Relaxed structures from a DFT study of Zn at the coincidence interface of Cu(111) with two sheets of graphene

They can include metastable forms and reference structures, such as a clean host or a free molecule. Learned potentials proposed many of the starting structures, and made any amorphous part.

A periodic cell (C52Cu83Zn), relaxed in r2SCAN+rVV10 with the first 38 atoms held:
136
Lattice="7.5521 4.3602 0 -7.5521 4.3602 0 0 0 22.0995" pbc="T T T"
C -0.976 0.972 15.995
C 1.734 1.643 15.992
C 3.09 1.979 15.993
C -0.589 2.314 15.988
C 0.766 2.649 15.987
C -2.912 2.985 15.992
C -1.557 3.321 15.987
C 3.477 3.32 15.992
C -5.236 3.655 15.992
C 4.833 3.656 15.995
C -3.881 3.991 15.993
C 1.154 3.991 15.98
C 2.509 4.326 15.987
C -6.204 4.662 15.993
C -1.17 4.662 15.98
C 0.186 4.997 15.978
C 5.22 4.997 15.995
C -3.493 5.333 15.992
C -2.138 5.668 15.987
C 2.897 5.668 15.988
C 4.252 6.003 15.995
C 0.573 6.339 15.98
C 1.929 6.674 15.987
C -1.75 7.01 15.988
C -0.395 7.345 15.987
C -0.008 8.686 15.992
Cu -1.072 1.363 19.25
Cu 5.219 3.543 19.25
Cu 3.962 5.725 19.25
Cu 1.446 1.365 19.251
Cu -4.851 3.544 19.251
Cu -2.331 3.541 19.253
Cu 0.188 3.544 19.256
Cu 2.705 3.545 19.253
Cu -3.59 5.722 19.251
Cu -1.074 5.722 19.256
Cu 1.443 5.726 19.256
Cu 0.183 7.905 19.253
Cu -2.327 2.094 1.231
Cu 0.192 2.094 1.232
Cu 2.71 2.094 1.232
Cu -6.102 4.275 1.23
Cu -3.585 4.274 1.232
Cu -1.067 4.274 1.233
Cu 1.451 4.273 1.233
Cu 3.968 4.274 1.232
Cu 6.485 4.275 1.231
Cu -2.325 6.454 1.232
Cu 0.192 6.455 1.233
Cu 2.708 6.454 1.232
Cu -1.069 1.37 3.283
Cu 1.451 1.367 3.284
Cu -4.843 3.548 3.284
Cu -2.326 3.549 3.286
Cu 0.192 3.546 3.286
Cu 2.711 3.546 3.286
Cu 5.228 3.549 3.285
Cu -3.581 5.729 3.284
Cu -1.065 5.728 3.287
Cu 1.451 5.724 3.284
Cu 3.967 5.728 3.285
Cu 0.192 7.908 3.284
Cu 0.183 0.644 5.332
Cu -3.586 2.819 5.34
Cu -1.072 2.822 5.34
Cu 1.449 2.82 5.341
Cu 3.97 2.821 5.34
Cu -4.837 5.004 5.331
Cu -2.324 5.001 5.341
Cu 0.19 4.996 5.342
Cu 2.707 4.996 5.34
Cu 5.222 5.002 5.339
Cu -1.069 7.179 5.341
Cu 1.448 7.171 5.332
Cu -2.321 2.096 7.39
Cu 0.191 2.108 7.392
Cu 2.72 2.106 7.393
Zn -6.098 4.277 7.395
Cu -3.569 4.276 7.393
Cu -1.063 4.276 7.392
Cu 1.455 4.277 7.393
Cu 3.972 4.276 7.389
Cu 6.477 4.276 7.391
Cu 0.189 6.446 7.394
Cu 2.719 6.447 7.392
Cu -2.322 6.455 7.392
Cu -1.06 1.371 9.426
Cu -4.835 3.546 9.449
Cu -2.321 3.548 9.427
Cu 5.231 3.547 9.426
Cu 0.196 3.555 9.43
Cu 2.716 3.552 9.428
Cu -3.581 5.728 9.433
Cu -1.065 5.729 9.431
Cu 1.455 5.731 9.432
Cu 3.975 5.727 9.424
Cu 0.192 7.909 9.449
Cu 1.456 1.378 9.45
C 0.299 1.323 12.696
C 1.654 1.658 12.69
C -2.025 1.994 12.703
C -0.669 2.329 12.698
C -4.349 2.665 12.697
C -2.993 3 12.699
C 2.041 3 12.69
C 3.397 3.336 12.695
C -5.317 3.671 12.693
C -0.282 3.671 12.69
C 1.073 4.006 12.689
C 6.107 4.006 12.702
C -2.606 4.342 12.692
C 7.463 4.341 12.699
C -1.25 4.677 12.69
C 3.784 4.678 12.701
C -4.93 5.012 12.691
C 5.14 5.013 12.706
C -3.574 5.348 12.69
C 1.461 5.348 12.689
C 2.816 5.684 12.697
C -0.864 6.019 12.689
C 0.492 6.354 12.69
C -3.187 6.69 12.693
C -1.832 7.025 12.696
C 0.879 7.696 12.693
Cu 0.186 0.638 21.284
Cu -3.591 2.817 21.284
Cu -1.073 2.817 21.286
Cu 1.446 2.817 21.286
Cu 3.963 2.817 21.285
Cu -4.849 4.997 21.284
Cu -2.332 4.996 21.286
Cu 0.186 4.997 21.289
Cu 2.704 4.997 21.286
Cu 5.221 4.998 21.283
Cu -1.073 7.178 21.285
Cu 1.444 7.178 21.286

A periodic cell (C52Cu84), relaxed in r2SCAN+rVV10 with the first 38 atoms held:
136
Lattice="7.5521 4.3602 0 -7.5521 4.3602 0 0 0 22.0995" pbc="T T T"
C -0.976 0.972 15.995
C 1.734 1.643 15.992
C 3.09 1.979 15.993
C -0.589 2.314 15.988
C 0.766 2.649 15.987
C -2.912 2.985 15.992
C -1.557 3.321 15.987
C 3.477 3.32 15.992
C -5.236 3.655 15.992
C 4.833 3.656 15.995
C -3.881 3.991 15.993
C 1.154 3.991 15.98
C 2.509 4.326 15.987
C -6.204 4.662 15.993
C -1.17 4.662 15.98
C 0.186 4.997 15.978
C 5.22 4.997 15.995
C -3.493 5.333 15.992
C -2.138 5.668 15.987
C 2.897 5.668 15.988
C 4.252 6.003 15.995
C 0.573 6.339 15.98
C 1.929 6.674 15.987
C -1.75 7.01 15.988
C -0.395 7.345 15.987
C -0.008 8.686 15.992
Cu -1.072 1.363 19.25
Cu 5.219 3.543 19.25
Cu 3.962 5.725 19.25
Cu 1.446 1.365 19.251
Cu -4.851 3.544 19.251
Cu -2.331 3.541 19.253
Cu 0.188 3.544 19.256
Cu 2.705 3.545 19.253
Cu -3.59 5.722 19.251
Cu -1.074 5.722 19.256
Cu 1.443 5.726 19.256
Cu 0.183 7.905 19.253
Cu -2.327 2.093 1.232
Cu 0.19 2.094 1.233
Cu 2.708 2.093 1.233
Cu -6.103 4.274 1.233
Cu -3.586 4.273 1.233
Cu -1.069 4.273 1.234
Cu 1.449 4.274 1.234
Cu 3.967 4.274 1.232
Cu 6.484 4.274 1.232
Cu -2.327 6.453 1.233
Cu 0.19 6.454 1.234
Cu 2.707 6.454 1.233
Cu -1.069 1.367 3.286
Cu 1.448 1.367 3.287
Cu -4.846 3.547 3.287
Cu -2.328 3.546 3.287
Cu 0.19 3.547 3.287
Cu 2.707 3.546 3.287
Cu 5.224 3.546 3.286
Cu -3.587 5.726 3.287
Cu -1.069 5.726 3.287
Cu 1.448 5.727 3.287
Cu 3.965 5.727 3.286
Cu 0.189 7.907 3.287
Cu 0.189 0.64 5.34
Cu -3.588 2.819 5.34
Cu -1.07 2.82 5.34
Cu 1.448 2.82 5.34
Cu 3.965 2.819 5.34
Cu -4.846 4.999 5.34
Cu -2.329 4.999 5.34
Cu 0.188 4.999 5.341
Cu 2.705 5 5.34
Cu 5.223 4.999 5.339
Cu -1.07 7.179 5.34
Cu 1.446 7.18 5.34
Cu -2.324 2.096 7.385
Cu 0.194 2.096 7.387
Cu 2.711 2.095 7.388
Cu -6.1 4.277 7.388
Cu -3.583 4.276 7.387
Cu -1.065 4.276 7.388
Cu 1.452 4.276 7.388
Cu 3.97 4.275 7.385
Cu 6.487 4.276 7.385
Cu -2.324 6.455 7.387
Cu 0.193 6.456 7.389
Cu 2.71 6.456 7.387
Cu -1.066 1.371 9.416
Cu 1.452 1.371 9.422
Cu -4.843 3.549 9.422
Cu -2.327 3.549 9.42
Cu 0.193 3.55 9.422
Cu 2.712 3.547 9.42
Cu 5.23 3.549 9.417
Cu -3.582 5.728 9.422
Cu -1.065 5.729 9.422
Cu 1.452 5.728 9.422
Cu 3.968 5.728 9.416
Cu 0.194 7.911 9.42
C 0.359 1.292 12.687
C 1.714 1.628 12.682
C -1.964 1.964 12.696
C -0.609 2.299 12.69
C -4.288 2.635 12.688
C -2.932 2.97 12.69
C 2.102 2.97 12.684
C 3.457 3.306 12.689
C -5.256 3.641 12.682
C -0.222 3.641 12.682
C 1.133 3.976 12.682
C 6.168 3.976 12.695
C -2.545 4.312 12.684
C -1.19 4.647 12.682
C 3.844 4.647 12.695
C -4.869 4.982 12.681
C 5.2 4.982 12.7
C -3.514 5.318 12.682
C 1.521 5.318 12.682
C 2.877 5.654 12.69
C -0.803 5.988 12.682
C 0.552 6.324 12.682
C -3.127 6.66 12.687
C -1.772 6.995 12.689
C 0.94 7.665 12.683
C -0.029 8.671 12.689
Cu 0.186 0.638 21.285
Cu -3.592 2.817 21.285
Cu -1.074 2.817 21.286
Cu 1.445 2.817 21.287
Cu 3.962 2.816 21.285
Cu -4.85 4.997 21.285
Cu -2.333 4.996 21.286
Cu 0.185 4.997 21.289
Cu 2.703 4.997 21.286
Cu 5.22 4.997 21.283
Cu -1.074 7.178 21.286
Cu 1.443 7.178 21.287

A slab (C52Cu83Zn), relaxed in r2SCAN+rVV10 with the first 38 atoms held:
136
Lattice="7.5521 4.3602 0 -7.5521 4.3602 0 0 0 31.86" pbc="T T F"
C -0.976 0.972 9.832
C 1.734 1.643 9.83
C 3.09 1.979 9.83
C -0.589 2.314 9.825
C 0.766 2.649 9.824
C -2.912 2.985 9.829
C -1.557 3.321 9.824
C 3.477 3.32 9.829
C -5.236 3.655 9.83
C 4.833 3.656 9.832
C -3.881 3.991 9.83
C 1.154 3.991 9.818
C 2.509 4.326 9.824
C -6.204 4.662 9.83
C -1.17 4.662 9.818
C 0.186 4.997 9.815
C 5.22 4.997 9.832
C -3.493 5.333 9.83
C -2.138 5.668 9.824
C 2.897 5.668 9.825
C 4.252 6.003 9.832
C 0.573 6.339 9.818
C 1.929 6.674 9.824
C -1.75 7.01 9.825
C -0.395 7.345 9.824
C -0.008 8.686 9.829
Cu -1.072 1.363 13.087
Cu 1.446 1.365 13.088
Cu -4.851 3.544 13.088
Cu -2.331 3.541 13.09
Cu 0.188 3.544 13.093
Cu 2.705 3.545 13.09
Cu 5.219 3.543 13.087
Cu -3.59 5.722 13.088
Cu -1.074 5.722 13.093
Cu 1.443 5.726 13.093
Cu 3.962 5.725 13.087
Cu 0.183 7.905 13.09
C -0.013 0.017 6.467
C 0.374 1.358 6.467
C 1.73 1.694 6.467
C -1.949 2.029 6.467
C -0.594 2.365 6.466
C -4.273 2.7 6.467
C -2.918 3.036 6.467
C 2.117 3.035 6.466
C 3.473 3.371 6.467
C -5.241 3.706 6.467
C -0.207 3.706 6.465
C 1.149 4.042 6.465
C 6.184 4.042 6.467
C -2.53 4.377 6.466
C -1.175 4.713 6.465
C 3.86 4.713 6.467
C -4.854 5.048 6.467
C 5.215 5.048 6.467
C -3.498 5.383 6.467
C 1.536 5.383 6.465
C 2.892 5.719 6.466
C -0.787 6.054 6.465
C 0.568 6.39 6.465
C -3.111 6.725 6.467
C -1.756 7.06 6.466
C 0.955 7.731 6.466
Cu 0.185 0.638 15.126
Cu -3.592 2.817 15.126
Cu -1.073 2.817 15.128
Cu 1.445 2.817 15.128
Cu 3.962 2.816 15.126
Cu -4.849 4.997 15.126
Cu -2.333 4.996 15.128
Cu 0.185 4.997 15.13
Cu 2.703 4.997 15.127
Cu 5.22 4.997 15.125
Cu -1.074 7.178 15.127
Cu 1.443 7.178 15.128
Cu -2.327 2.093 17.177
Cu 0.19 2.093 17.178
Cu 2.708 2.093 17.177
Cu -6.103 4.274 17.177
Cu -3.586 4.273 17.177
Cu -1.069 4.273 17.179
Cu 1.449 4.274 17.179
Cu 3.966 4.273 17.177
Cu 6.484 4.274 17.176
Cu -2.327 6.453 17.177
Cu 0.19 6.454 17.178
Cu 2.707 6.453 17.177
Cu -1.068 1.367 19.235
Cu 1.449 1.367 19.236
Cu -4.845 3.547 19.234
Cu -2.327 3.547 19.235
Cu 0.191 3.547 19.236
Cu 2.708 3.547 19.236
Cu 5.225 3.547 19.234
Cu -3.586 5.727 19.233
Cu -1.068 5.727 19.236
Cu 1.449 5.727 19.236
Cu 3.967 5.727 19.233
Cu 0.19 7.907 19.233
Cu 0.189 0.637 21.291
Cu -3.588 2.819 21.292
Cu -1.069 2.82 21.294
Cu 1.448 2.82 21.294
Cu 3.966 2.819 21.292
Cu -4.845 4.999 21.292
Cu -2.33 5.001 21.291
Cu 0.189 5 21.295
Cu 2.709 5.001 21.291
Cu 5.223 4.999 21.291
Cu -1.07 7.18 21.292
Cu 1.448 7.18 21.292
Cu -2.323 2.096 23.342
Cu 0.195 2.098 23.346
Cu 2.712 2.096 23.343
Cu -6.099 4.277 23.346
Cu -3.58 4.276 23.345
Cu -1.063 4.276 23.346
Cu 1.452 4.276 23.345
Cu 3.97 4.276 23.345
Cu 6.488 4.277 23.345
Cu -2.322 6.455 23.346
Cu 0.194 6.457 23.343
Cu 2.711 6.456 23.345
Cu -1.069 1.362 25.387
Cu 1.458 1.362 25.389
Cu -4.84 3.55 25.384
Cu -2.331 3.549 25.387
Cu 2.721 3.549 25.387
Cu 5.23 3.549 25.383
Cu -3.581 5.729 25.383
Cu -1.068 5.737 25.389
Cu 1.457 5.737 25.387
Cu 3.97 5.729 25.381
Cu 0.195 7.91 25.383
Zn 0.195 3.55 25.535

A slab (C52Cu83Zn), relaxed in r2SCAN+rVV10 with the first 38 atoms held:
136
Lattice="7.5521 4.3602 0 -7.5521 4.3602 0 0 0 31.86" pbc="T T F"
C -0.976 0.972 9.832
C 1.734 1.643 9.83
C 3.09 1.979 9.83
C -0.589 2.314 9.825
C 0.766 2.649 9.824
C -2.912 2.985 9.829
C -1.557 3.321 9.824
C 3.477 3.32 9.829
C -5.236 3.655 9.83
C 4.833 3.656 9.832
C -3.881 3.991 9.83
C 1.154 3.991 9.818
C 2.509 4.326 9.824
C -6.204 4.662 9.83
C -1.17 4.662 9.818
C 0.186 4.997 9.815
C 5.22 4.997 9.832
C -3.493 5.333 9.83
C -2.138 5.668 9.824
C 2.897 5.668 9.825
C 4.252 6.003 9.832
C 0.573 6.339 9.818
C 1.929 6.674 9.824
C -1.75 7.01 9.825
C -0.395 7.345 9.824
C -0.008 8.686 9.829
Cu -1.072 1.363 13.087
Cu 1.446 1.365 13.088
Cu -4.851 3.544 13.088
Cu -2.331 3.541 13.09
Cu 0.188 3.544 13.093
Cu 2.705 3.545 13.09
Cu 5.219 3.543 13.087
Cu -3.59 5.722 13.088
Cu -1.074 5.722 13.093
Cu 1.443 5.726 13.093
Cu 3.962 5.725 13.087
Cu 0.183 7.905 13.09
C 0.002 0.026 6.465
C 0.39 1.367 6.465
C 1.745 1.703 6.465
C -1.934 2.038 6.465
C -0.579 2.374 6.465
C -4.258 2.709 6.465
C -2.902 3.044 6.465
C 2.132 3.044 6.464
C 3.488 3.38 6.465
C -5.226 3.715 6.465
C -0.191 3.715 6.463
C 1.164 4.051 6.463
C 6.199 4.051 6.465
C -2.515 4.386 6.464
C -1.16 4.721 6.463
C 3.875 4.721 6.465
C -4.839 5.057 6.465
C 5.231 5.057 6.466
C -3.483 5.392 6.465
C 1.551 5.392 6.463
C 2.907 5.728 6.465
C -0.772 6.063 6.463
C 0.583 6.398 6.463
C -3.096 6.734 6.465
C -1.74 7.069 6.465
C 0.971 7.74 6.465
Cu 0.185 0.638 15.126
Cu -3.591 2.817 15.126
Cu -1.073 2.817 15.127
Cu 1.445 2.817 15.128
Cu 3.962 2.816 15.127
Cu -4.849 4.997 15.126
Cu -2.333 4.996 15.128
Cu 0.186 4.997 15.13
Cu 2.703 4.997 15.127
Cu 5.22 4.997 15.125
Cu -1.074 7.178 15.128
Cu 1.443 7.178 15.127
Cu -2.327 2.094 17.177
Cu 0.191 2.094 17.178
Cu 2.709 2.092 17.177
Cu -6.103 4.274 17.177
Cu -3.585 4.273 17.177
Cu -1.067 4.274 17.178
Cu 1.45 4.274 17.178
Cu 3.967 4.274 17.177
Cu 6.483 4.275 17.177
Cu -2.326 6.454 17.178
Cu 0.191 6.454 17.178
Cu 2.708 6.454 17.176
Cu -1.068 1.369 19.235
Cu 1.45 1.366 19.236
Cu -4.844 3.547 19.234
Cu -2.323 3.549 19.233
Cu 0.193 3.548 19.236
Cu 2.709 3.544 19.233
Cu 5.225 3.548 19.235
Cu -3.584 5.726 19.236
Cu -1.067 5.729 19.236
Cu 1.45 5.728 19.235
Cu 3.967 5.728 19.233
Cu 0.188 7.91 19.233
Cu 0.187 0.641 21.295
Cu -3.579 2.824 21.286
Cu -1.066 2.822 21.295
Cu 1.449 2.817 21.295
Cu 3.966 2.816 21.295
Cu -4.845 5 21.295
Cu -2.325 5.001 21.295
Cu 0.189 5 21.295
Cu 2.707 4.991 21.287
Cu 5.225 4.999 21.294
Cu -1.072 7.182 21.295
Cu 1.441 7.184 21.287
Cu -2.31 2.096 23.352
Cu 0.195 2.096 23.35
Cu 2.713 2.097 23.352
Cu -6.104 4.287 23.352
Cu -3.575 4.287 23.352
Cu -1.065 4.276 23.352
Cu 1.447 4.266 23.352
Cu 3.978 4.266 23.352
Cu 6.49 4.276 23.352
Cu -2.322 6.456 23.35
Cu 0.183 6.456 23.352
Zn 2.712 6.456 23.357
Cu -1.061 1.368 25.393
Cu 1.454 1.374 25.393
Cu -2.324 3.548 25.397
Cu 0.192 3.548 25.394
Cu 5.234 3.547 25.393
Cu -4.84 3.556 25.416
Cu 2.713 3.552 25.396
Cu -3.581 5.733 25.393
Cu -1.067 5.727 25.394
Cu 1.448 5.726 25.417
Cu 3.977 5.726 25.416
Cu 0.197 7.909 25.396

A slab (C52Cu84Zn), relaxed in r2SCAN+rVV10 with the first 38 atoms held:
137
Lattice="7.5521 4.3602 0 -7.5521 4.3602 0 0 0 31.86" pbc="T T F"
C -0.976 0.972 9.832
C 1.734 1.643 9.83
C 3.09 1.979 9.83
C -0.589 2.314 9.825
C 0.766 2.649 9.824
C -2.912 2.985 9.829
C -1.557 3.321 9.824
C 3.477 3.32 9.829
C -5.236 3.655 9.83
C 4.833 3.656 9.832
C -3.881 3.991 9.83
C 1.154 3.991 9.818
C 2.509 4.326 9.824
C -6.204 4.662 9.83
C -1.17 4.662 9.818
C 0.186 4.997 9.815
C 5.22 4.997 9.832
C -3.493 5.333 9.83
C -2.138 5.668 9.824
C 2.897 5.668 9.825
C 4.252 6.003 9.832
C 0.573 6.339 9.818
C 1.929 6.674 9.824
C -1.75 7.01 9.825
C -0.395 7.345 9.824
C -0.008 8.686 9.829
Cu -1.072 1.363 13.087
Cu 1.446 1.365 13.088
Cu -4.851 3.544 13.088
Cu -2.331 3.541 13.09
Cu 0.188 3.544 13.093
Cu 2.705 3.545 13.09
Cu 5.219 3.543 13.087
Cu -3.59 5.722 13.088
Cu -1.074 5.722 13.093
Cu 1.443 5.726 13.093
Cu 3.962 5.725 13.087
Cu 0.183 7.905 13.09
Zn 2.485 4.247 3.21
C 0.316 1.253 6.463
C 1.671 1.588 6.467
C -2.008 1.923 6.463
C -0.652 2.259 6.463
C -4.332 2.594 6.466
C -2.976 2.93 6.463
C 2.058 2.929 6.475
C 3.414 3.265 6.476
C -5.3 3.601 6.463
C -0.265 3.6 6.465
C 1.09 3.936 6.473
C 6.125 3.936 6.463
C -2.589 4.271 6.46
C -1.233 4.607 6.461
C 3.802 4.607 6.476
C -4.913 4.942 6.463
C 5.157 4.942 6.468
C -3.557 5.278 6.463
C 1.478 5.278 6.473
C 2.833 5.613 6.475
C -0.846 5.948 6.461
C 0.509 6.284 6.464
C -3.17 6.619 6.467
C -1.814 6.955 6.463
C 0.897 7.625 6.462
C -0.072 8.632 6.461
Cu 0.185 0.638 15.126
Cu -3.592 2.817 15.125
Cu -1.074 2.816 15.127
Cu 1.445 2.817 15.127
Cu 3.962 2.816 15.126
Cu -4.85 4.997 15.126
Cu -2.333 4.996 15.127
Cu 0.185 4.997 15.129
Cu 2.703 4.997 15.126
Cu 5.22 4.997 15.124
Cu -1.074 7.177 15.127
Cu 1.443 7.178 15.127
Cu -2.328 2.093 17.176
Cu 0.19 2.093 17.177
Cu 2.708 2.093 17.177
Cu -6.104 4.274 17.177
Cu -3.586 4.273 17.177
Cu -1.069 4.273 17.178
Cu 1.449 4.273 17.178
Cu 3.966 4.273 17.176
Cu 6.483 4.274 17.176
Cu -2.327 6.453 17.177
Cu 0.19 6.454 17.178
Cu 2.707 6.453 17.177
Cu -1.069 1.366 19.233
Cu 1.448 1.366 19.234
Cu -4.846 3.546 19.234
Cu -2.328 3.546 19.234
Cu 0.189 3.546 19.234
Cu 2.707 3.546 19.234
Cu 5.224 3.546 19.233
Cu -3.587 5.726 19.234
Cu -1.069 5.726 19.234
Cu 1.448 5.726 19.234
Cu 3.965 5.726 19.233
Cu 0.189 7.907 19.234
Cu 0.189 0.639 21.291
Cu -3.587 2.819 21.291
Cu -1.069 2.819 21.291
Cu 1.448 2.819 21.291
Cu 3.965 2.819 21.291
Cu -4.845 4.999 21.291
Cu -2.328 4.999 21.291
Cu 0.189 4.999 21.291
Cu 2.707 5 21.291
Cu 5.224 5 21.291
Cu -1.069 7.18 21.291
Cu 1.448 7.18 21.291
Cu -2.323 2.096 23.342
Cu 0.194 2.095 23.342
Cu 2.712 2.095 23.342
Cu -6.099 4.276 23.342
Cu -3.582 4.276 23.342
Cu -1.065 4.276 23.342
Cu 1.453 4.276 23.342
Cu 3.97 4.276 23.342
Cu 6.488 4.276 23.342
Cu -2.323 6.456 23.342
Cu 0.194 6.456 23.342
Cu 2.711 6.456 23.342
Cu -1.065 1.368 25.381
Cu 1.452 1.368 25.381
Cu -4.842 3.548 25.381
Cu -2.324 3.548 25.381
Cu 0.193 3.548 25.381
Cu 2.711 3.548 25.381
Cu 5.228 3.548 25.381
Cu -3.583 5.729 25.381
Cu -1.065 5.728 25.381
Cu 1.452 5.729 25.381
Cu 3.969 5.728 25.381
Cu 0.193 7.909 25.381

A slab (C52Cu84Zn), relaxed in r2SCAN+rVV10 with the first 38 atoms held:
137
Lattice="7.5521 4.3602 0 -7.5521 4.3602 0 0 0 31.86" pbc="T T F"
C -0.976 0.972 9.832
C 1.734 1.643 9.83
C 3.09 1.979 9.83
C -0.589 2.314 9.825
C 0.766 2.649 9.824
C -2.912 2.985 9.829
C -1.557 3.321 9.824
C 3.477 3.32 9.829
C -5.236 3.655 9.83
C 4.833 3.656 9.832
C -3.881 3.991 9.83
C 1.154 3.991 9.818
C 2.509 4.326 9.824
C -6.204 4.662 9.83
C -1.17 4.662 9.818
C 0.186 4.997 9.815
C 5.22 4.997 9.832
C -3.493 5.333 9.83
C -2.138 5.668 9.824
C 2.897 5.668 9.825
C 4.252 6.003 9.832
C 0.573 6.339 9.818
C 1.929 6.674 9.824
C -1.75 7.01 9.825
C -0.395 7.345 9.824
C -0.008 8.686 9.829
Cu -1.072 1.363 13.087
Cu 1.446 1.365 13.088
Cu -4.851 3.544 13.088
Cu -2.331 3.541 13.09
Cu 0.188 3.544 13.093
Cu 2.705 3.545 13.09
Cu 5.219 3.543 13.087
Cu -3.59 5.722 13.088
Cu -1.074 5.722 13.093
Cu 1.443 5.726 13.093
Cu 3.962 5.725 13.087
Cu 0.183 7.905 13.09
Zn -0.94 1.042 3.208
C 0.024 0.052 6.475
C 0.411 1.393 6.475
C 1.766 1.729 6.466
C -1.913 2.064 6.475
C -0.557 2.4 6.474
C -4.237 2.735 6.462
C -2.881 3.071 6.466
C 2.154 3.07 6.462
C 3.509 3.406 6.462
C -5.205 3.741 6.462
C -0.17 3.741 6.464
C 1.185 4.077 6.46
C 6.22 4.076 6.475
C -2.494 4.412 6.461
C -1.138 4.748 6.46
C 3.896 4.747 6.466
C -4.818 5.083 6.462
C 5.252 5.083 6.476
C -3.462 5.418 6.46
C 1.573 5.418 6.458
C 2.928 5.754 6.462
C -0.751 6.089 6.461
C 0.604 6.424 6.461
C -3.075 6.76 6.462
C -1.719 7.095 6.466
C 0.992 7.766 6.466
Cu 0.185 0.637 15.126
Cu -3.592 2.817 15.125
Cu -1.074 2.816 15.127
Cu 1.445 2.817 15.127
Cu 3.961 2.816 15.126
Cu -4.85 4.997 15.126
Cu -2.333 4.996 15.127
Cu 0.185 4.997 15.129
Cu 2.703 4.997 15.126
Cu 5.22 4.997 15.124
Cu -1.074 7.177 15.127
Cu 1.443 7.178 15.127
Cu -2.328 2.093 17.176
Cu 0.19 2.093 17.177
Cu 2.708 2.093 17.177
Cu -6.104 4.274 17.177
Cu -3.587 4.273 17.177
Cu -1.069 4.273 17.178
Cu 1.449 4.273 17.178
Cu 3.966 4.273 17.176
Cu 6.483 4.274 17.176
Cu -2.327 6.453 17.177
Cu 0.19 6.454 17.178
Cu 2.707 6.453 17.177
Cu -1.07 1.366 19.233
Cu 1.448 1.366 19.234
Cu -4.846 3.546 19.234
Cu -2.329 3.546 19.234
Cu 0.189 3.546 19.234
Cu 2.707 3.546 19.234
Cu 5.224 3.546 19.233
Cu -3.587 5.726 19.234
Cu -1.07 5.726 19.234
Cu 1.448 5.726 19.234
Cu 3.965 5.726 19.233
Cu 0.189 7.906 19.234
Cu 0.189 0.639 21.291
Cu -3.587 2.819 21.291
Cu -1.07 2.819 21.291
Cu 1.448 2.819 21.291
Cu 3.965 2.819 21.291
Cu -4.846 4.999 21.291
Cu -2.328 4.999 21.291
Cu 0.189 4.999 21.291
Cu 2.706 4.999 21.291
Cu 5.224 4.999 21.291
Cu -1.07 7.179 21.291
Cu 1.448 7.179 21.291
Cu -2.324 2.095 23.342
Cu 0.194 2.095 23.343
Cu 2.711 2.095 23.343
Cu -6.1 4.275 23.343
Cu -3.582 4.275 23.343
Cu -1.065 4.275 23.343
Cu 1.452 4.275 23.343
Cu 3.97 4.275 23.342
Cu 6.487 4.275 23.342
Cu -2.324 6.456 23.343
Cu 0.194 6.455 23.343
Cu 2.711 6.455 23.342
Cu -1.066 1.368 25.381
Cu 1.452 1.368 25.381
Cu -4.842 3.548 25.381
Cu -2.325 3.548 25.381
Cu 0.193 3.548 25.381
Cu 2.71 3.548 25.381
Cu 5.228 3.548 25.381
Cu -3.583 5.728 25.381
Cu -1.066 5.728 25.381
Cu 1.451 5.728 25.381
Cu 3.969 5.728 25.381
Cu 0.193 7.908 25.381
